Relaxed surfaces of SbSe10Bi15ONd (Pm)

Miller indices refer to the conventional cell with roughly a = 14.5 Å, b = 4.2 Å, c = 14.9 Å, beta = 107.8°. A slab's termination, or an adsorbate's site, needn't be the most stable one. Unless it was free, the lattice is the bulk crystal's, which may come from another functional.

A (001) slab (15 Bi, 1 Nd, 1 O, 1 Sb and 10 Se atoms), relaxed in RPBE with the first 12 atoms held:
28
Lattice="4.1975 0 0 0 14.5148 0 0 0 27.3136" pbc="T T F"
Se 0 4.84 12.016
Se 2.099 1.122 12.317
Se 2.099 8.519 12.401
Se 0 12.08 12.486
Bi 2.099 3.9 13.774
Bi 0 0.064 13.925
Bi 2.099 10.742 13.982
Nd 0 6.966 14.089
O 2.099 6.022 14.719
Se 0 2.753 15.671
Se 0 9.418 15.876
Se 2.099 13.355 15.907
Bi 0 14.504 7.155
Bi 2.099 10.697 7.439
Bi 2.099 3.73 7.478
Bi 0 7.279 7.6
Bi 2.099 13.319 9.038
Bi 0 2.292 9.19
Bi 2.099 6.036 9.495
Bi 0 9.706 9.469
Bi 2.099 1.131 17.843
Bi 0 4.848 17.814
Bi 0 12.233 17.906
Bi 2.099 8.58 18.048
Se 2.099 3.779 19.311
Se 0 7.279 19.539
Se 2.099 10.93 19.496
Sb 0 0.103 19.748

A (001) slab with H added as an adsorbate (30 Bi, 1 H, 2 Nd, 2 O, 2 Sb and 20 Se atoms), relaxed in RPBE with the first 40 atoms held:
57
Lattice="8.395 0 0 0 14.5148 0 0 0 27.3136" pbc="T T F"
Bi 0 14.504 5.905
Bi 4.198 14.504 5.905
Bi 2.099 3.73 6.228
Bi 6.296 3.73 6.228
Bi 2.099 10.697 6.189
Bi 6.296 10.697 6.189
Bi 0 7.279 6.35
Bi 4.198 7.279 6.35
Bi 2.099 13.319 7.788
Bi 6.296 13.319 7.788
Bi 0 2.292 7.94
Bi 4.198 2.292 7.94
Bi 2.099 6.036 8.245
Bi 6.296 6.036 8.245
Bi 0 9.706 8.219
Bi 4.198 9.706 8.219
Se 0 4.84 10.766
Se 4.198 4.84 10.766
Se 2.099 1.122 11.067
Se 6.296 1.122 11.067
Se 2.099 8.519 11.151
Se 6.296 8.519 11.151
Se 0 12.08 11.236
Se 4.198 12.08 11.236
Bi 2.099 3.9 12.524
Bi 6.296 3.9 12.524
Bi 0 0.064 12.675
Bi 4.198 0.064 12.675
Bi 2.099 10.742 12.732
Bi 6.296 10.742 12.732
Nd 0 6.966 12.839
Nd 4.198 6.966 12.839
O 2.099 6.022 13.469
O 6.296 6.022 13.469
Se 0 2.753 14.421
Se 4.198 2.753 14.421
Se 0 9.418 14.626
Se 4.198 9.418 14.626
Se 2.099 13.355 14.657
Se 6.296 13.355 14.657
Bi 0 4.669 16.339
Bi 4.198 4.862 16.487
Bi 0 12.234 16.618
Bi 4.198 12.26 16.633
Bi 2.12 1.112 16.656
Bi 6.275 1.112 16.656
Bi 2.143 8.584 16.773
Bi 6.252 8.584 16.773
Se 2.083 3.829 17.96
Se 6.312 3.829 17.96
Se 2.127 10.933 18.198
Se 6.268 10.933 18.198
Se 4.198 7.325 18.294
Sb 0 0.057 18.519
Sb 4.198 0.06 18.548
Se 0 7.601 18.659
H 0 8.897 19.377

A (001) slab with H added as an adsorbate (30 Bi, 1 H, 2 Nd, 2 O, 2 Sb and 20 Se atoms), relaxed in RPBE with the first 40 atoms held:
57
Lattice="8.395 0 0 0 14.5148 0 0 0 27.3136" pbc="T T F"
Bi 0 14.504 5.905
Bi 4.198 14.504 5.905
Bi 2.099 3.73 6.228
Bi 6.296 3.73 6.228
Bi 2.099 10.697 6.189
Bi 6.296 10.697 6.189
Bi 0 7.279 6.35
Bi 4.198 7.279 6.35
Bi 2.099 13.319 7.788
Bi 6.296 13.319 7.788
Bi 0 2.292 7.94
Bi 4.198 2.292 7.94
Bi 2.099 6.036 8.245
Bi 6.296 6.036 8.245
Bi 0 9.706 8.219
Bi 4.198 9.706 8.219
Se 0 4.84 10.766
Se 4.198 4.84 10.766
Se 2.099 1.122 11.067
Se 6.296 1.122 11.067
Se 2.099 8.519 11.151
Se 6.296 8.519 11.151
Se 0 12.08 11.236
Se 4.198 12.08 11.236
Bi 2.099 3.9 12.524
Bi 6.296 3.9 12.524
Bi 0 0.064 12.675
Bi 4.198 0.064 12.675
Bi 2.099 10.742 12.732
Bi 6.296 10.742 12.732
Nd 0 6.966 12.839
Nd 4.198 6.966 12.839
O 2.099 6.022 13.469
O 6.296 6.022 13.469
Se 0 2.753 14.421
Se 4.198 2.753 14.421
Se 0 9.418 14.626
Se 4.198 9.418 14.626
Se 2.099 13.355 14.657
Se 6.296 13.355 14.657
Bi 2.377 1.379 16.197
Bi 6.428 1.177 16.58
Bi 0.01 4.947 16.59
Bi 4.202 12.251 16.601
Bi 8.379 12.184 16.668
Bi 4.342 5.041 16.751
Bi 6.316 8.533 16.752
Bi 2.103 8.567 16.77
Se 2.165 3.866 17.973
Se 6.408 3.819 18.127
H 1.221 0.611 18.236
Se 2.112 10.906 18.22
Se 6.295 10.891 18.2
Sb 4.201 0.208 18.335
Se 0.014 7.321 18.329
Se 4.222 7.35 18.399
Sb 8.093 14.389 18.731

A (001) slab (30 Bi, 2 Nd, 2 O, 2 Sb and 20 Se atoms), relaxed in RPBE with the first 40 atoms held:
56
Lattice="8.395 0 0 0 14.5148 0 0 0 27.3136" pbc="T T F"
Bi 0 14.504 5.905
Bi 4.198 14.504 5.905
Bi 2.099 3.73 6.228
Bi 6.296 3.73 6.228
Bi 2.099 10.697 6.189
Bi 6.296 10.697 6.189
Bi 0 7.279 6.35
Bi 4.198 7.279 6.35
Bi 2.099 13.319 7.788
Bi 6.296 13.319 7.788
Bi 0 2.292 7.94
Bi 4.198 2.292 7.94
Bi 2.099 6.036 8.245
Bi 6.296 6.036 8.245
Bi 0 9.706 8.219
Bi 4.198 9.706 8.219
Se 0 4.84 10.766
Se 4.198 4.84 10.766
Se 2.099 1.122 11.067
Se 6.296 1.122 11.067
Se 2.099 8.519 11.151
Se 6.296 8.519 11.151
Se 0 12.08 11.236
Se 4.198 12.08 11.236
Bi 2.099 3.9 12.524
Bi 6.296 3.9 12.524
Bi 0 0.064 12.675
Bi 4.198 0.064 12.675
Bi 2.099 10.742 12.732
Bi 6.296 10.742 12.732
Nd 0 6.966 12.839
Nd 4.198 6.966 12.839
O 2.099 6.022 13.469
O 6.296 6.022 13.469
Se 0 2.753 14.421
Se 4.198 2.753 14.421
Se 0 9.418 14.626
Se 4.198 9.418 14.626
Se 2.099 13.355 14.657
Se 6.296 13.355 14.657
Bi 0 4.847 16.527
Bi 2.104 1.138 16.592
Bi 6.291 1.138 16.592
Bi 4.198 4.869 16.554
Bi 0 12.246 16.666
Bi 4.198 12.234 16.669
Bi 2.094 8.597 16.811
Bi 6.301 8.597 16.811
Se 2.096 3.798 18.037
Se 6.299 3.798 18.037
Se 0 7.295 18.284
Se 4.198 7.288 18.291
Se 2.099 10.944 18.263
Se 6.296 10.944 18.263
Sb 0 0.125 18.496
Sb 4.198 0.115 18.5

A (001) slab with OH added as an adsorbate (30 Bi, 1 H, 2 Nd, 3 O, 2 Sb and 20 Se atoms), relaxed in RPBE with the first 40 atoms held:
58
Lattice="8.395 0 0 0 14.5148 0 0 0 27.3136" pbc="T T F"
Sb 0 0.103 6.315
Sb 4.198 0.103 6.315
Se 0 7.279 6.525
Se 4.198 7.279 6.525
Se 2.099 10.93 6.567
Se 6.296 10.93 6.567
Se 2.099 3.779 6.753
Se 6.296 3.779 6.753
Bi 2.099 8.58 8.016
Bi 6.296 8.58 8.016
Bi 2.099 1.131 8.22
Bi 6.296 1.131 8.22
Bi 0 4.848 8.25
Bi 4.198 4.848 8.25
Bi 0 12.233 8.158
Bi 4.198 12.233 8.158
Se 0 9.418 10.188
Se 4.198 9.418 10.188
Se 2.099 13.355 10.157
Se 6.296 13.355 10.157
Se 0 2.753 10.393
Se 4.198 2.753 10.393
O 2.099 6.022 11.345
O 6.296 6.022 11.345
Nd 0 6.966 11.974
Nd 4.198 6.966 11.974
Bi 0 0.064 12.139
Bi 4.198 0.064 12.139
Bi 2.099 10.742 12.081
Bi 6.296 10.742 12.081
Bi 2.099 3.9 12.289
Bi 6.296 3.9 12.289
Se 0 12.08 13.578
Se 4.198 12.08 13.578
Se 2.099 1.122 13.746
Se 6.296 1.122 13.746
Se 2.099 8.519 13.662
Se 6.296 8.519 13.662
Se 0 4.84 14.048
Se 4.198 4.84 14.048
Bi 2.099 13.516 16.394
Bi 4.211 2.578 16.572
Bi 8.382 2.578 16.572
Bi 2.099 6.36 16.677
Bi 6.296 6.427 16.651
Bi 6.296 13.343 16.853
Bi 0.114 10.066 17.126
Bi 4.084 10.066 17.126
Bi 2.099 3.839 18.405
Bi 6.296 3.909 18.421
Bi 0.158 0.114 18.467
Bi 4.039 0.114 18.467
Bi 0.023 7.434 18.687
Bi 4.175 7.434 18.687
Bi 6.296 11.146 18.961
Bi 2.099 11.095 19.299
O 2.099 9.204 20.442
H 2.099 9.419 21.392

A (001) slab with OH added as an adsorbate (30 Bi, 1 H, 2 Nd, 3 O, 2 Sb and 20 Se atoms), relaxed in RPBE with the first 40 atoms held:
58
Lattice="8.395 0 0 0 14.5148 0 0 0 27.3136" pbc="T T F"
Sb 0 0.103 6.315
Sb 4.198 0.103 6.315
Se 0 7.279 6.525
Se 4.198 7.279 6.525
Se 2.099 10.93 6.567
Se 6.296 10.93 6.567
Se 2.099 3.779 6.753
Se 6.296 3.779 6.753
Bi 2.099 8.58 8.016
Bi 6.296 8.58 8.016
Bi 2.099 1.131 8.22
Bi 6.296 1.131 8.22
Bi 0 4.848 8.25
Bi 4.198 4.848 8.25
Bi 0 12.233 8.158
Bi 4.198 12.233 8.158
Se 0 9.418 10.188
Se 4.198 9.418 10.188
Se 2.099 13.355 10.157
Se 6.296 13.355 10.157
Se 0 2.753 10.393
Se 4.198 2.753 10.393
O 2.099 6.022 11.345
O 6.296 6.022 11.345
Nd 0 6.966 11.974
Nd 4.198 6.966 11.974
Bi 0 0.064 12.139
Bi 4.198 0.064 12.139
Bi 2.099 10.742 12.081
Bi 6.296 10.742 12.081
Bi 2.099 3.9 12.289
Bi 6.296 3.9 12.289
Se 0 12.08 13.578
Se 4.198 12.08 13.578
Se 2.099 1.122 13.746
Se 6.296 1.122 13.746
Se 2.099 8.519 13.662
Se 6.296 8.519 13.662
Se 0 4.84 14.048
Se 4.198 4.84 14.048
Bi 4.22 9.607 16.083
Bi 0.02 9.597 16.261
Bi 2.063 5.669 16.839
Bi 6.352 5.671 16.838
Bi 2.167 13.505 17.333
Bi 6.332 13.515 17.367
Bi 4.213 2.372 17.904
Bi 4.209 7.426 18.231
Bi 8.393 2.362 18.259
Bi 2.167 10.566 18.293
Bi 6.265 10.567 18.289
Bi 0.01 7.385 18.364
Bi 2.195 4.062 19.463
Bi 6.22 4.072 19.465
Bi 0.07 13.202 19.506
Bi 4.233 14.257 19.476
O 8.34 1.018 20.136
H 0.728 1.256 20.667
